Relaxed point defects in Sr3CuSbTe2 (P63/mmc)

Each is one defect in a periodic cell, named by the atoms that it adds and removes. Nearby atoms may have rearranged, and its site needn't be the most stable one. Unless it was free, the lattice is the bulk crystal's, which may come from another functional.

One Te vacancy (Cu14Sb14Sr42Te27), relaxed in r2SCAN+rVV10:
97
Lattice="9.1827 7.9525 0 11.4784 -3.9762 0 2.2957 3.9762 -24.4327" pbc="T T T"
Sr 13.776 0.043 -24.417
Sr 6.897 3.978 -24.428
Sr 11.515 3.953 -24.417
Sr 16.031 3.957 -24.417
Sr 18.361 7.943 -24.428
Sr 9.183 7.952 -24.423
Sr 13.768 7.961 -24.428
Te 9.209 2.646 -22.464
Te 6.859 6.635 -22.463
Te 11.486 6.599 -22.463
Te 16.053 6.607 -22.464
Te 20.682 6.648 -22.463
Te 13.765 10.628 -22.464
Sr 11.533 1.356 -20.509
Sr 13.773 5.239 -20.509
Sr 4.538 5.334 -20.509
Sr 9.169 5.302 -20.494
Sr 18.373 5.313 -20.494
Sr 11.485 9.266 -20.494
Sr 16.07 9.278 -20.499
Cu 13.774 2.651 -18.472
Sb 13.776 -0.012 -18.324
Cu 4.589 2.642 -18.338
Cu 9.176 2.658 -18.338
Sb 6.873 3.98 -18.341
Sb 11.467 3.981 -18.324
Sb 16.079 3.983 -18.324
Cu 6.884 6.629 -18.333
Cu 11.478 6.624 -18.333
Cu 16.079 6.629 -18.338
Cu 20.665 6.628 -18.333
Sb 13.778 7.939 -18.341
Sb 9.183 7.952 -18.329
Sb 18.376 7.963 -18.341
Sr 6.887 1.325 -16.158
Sr 11.493 1.335 -16.159
Sr 16.054 1.334 -16.159
Sr 13.775 5.284 -16.159
Sr 9.175 5.301 -16.149
Sr 18.369 5.309 -16.149
Sr 11.483 9.271 -16.149
Te 9.184 2.648 -14.188
Te 4.594 2.653 -14.188
Te 13.774 2.651 -14.176
Te 6.883 6.628 -14.187
Te 11.48 6.623 -14.187
Te 16.067 6.628 -14.189
Te 20.664 6.63 -14.187
Sr 9.182 0 -12.221
Sr 13.776 -0.001 -12.217
Sr 6.888 3.976 -12.221
Sr 11.476 3.976 -12.217
Sr 16.07 3.978 -12.217
Sr 9.183 7.952 -12.221
Sr 13.774 7.953 -12.221
Te 2.295 1.325 -10.245
Te 6.887 1.326 -10.245
Te 11.478 1.324 -10.245
Te 16.071 1.325 -10.244
Te 9.182 5.302 -10.244
Te 13.774 5.303 -10.244
Te 18.367 5.302 -10.245
Sr 11.479 -1.326 -8.282
Sr 4.591 2.65 -8.284
Sr 9.183 2.65 -8.284
Sr 13.774 2.65 -8.284
Sr 6.887 6.628 -8.283
Sr 11.478 6.628 -8.283
Sr 16.071 6.627 -8.284
Sb 4.592 0 -6.101
Sb 9.183 0.002 -6.1
Sb 13.776 -0.001 -6.1
Cu 2.295 1.325 -6.1
Cu 6.888 1.326 -6.103
Cu 11.479 1.326 -6.1
Cu 16.07 1.325 -6.103
Sb 6.887 3.976 -6.101
Sb 11.479 3.976 -6.101
Sb 16.07 3.976 -6.101
Cu 9.182 5.302 -6.102
Cu 13.774 5.302 -6.103
Cu 18.365 5.303 -6.1
Sb 9.181 7.952 -6.1
Sr 6.887 -1.323 -3.928
Sr 11.478 -1.325 -3.931
Sr 4.6 2.646 -3.923
Sr 13.776 2.65 -3.928
Sr 18.357 2.646 -3.923
Sr 9.182 2.661 -3.923
Sr 11.476 6.626 -3.928
Te 9.181 -2.654 -1.96
Te 2.299 1.326 -1.961
Te 11.477 1.328 -1.96
Te 13.774 5.302 -1.96
Te 6.909 1.318 -1.947
Te 16.052 1.31 -1.947
Te 9.178 5.325 -1.947
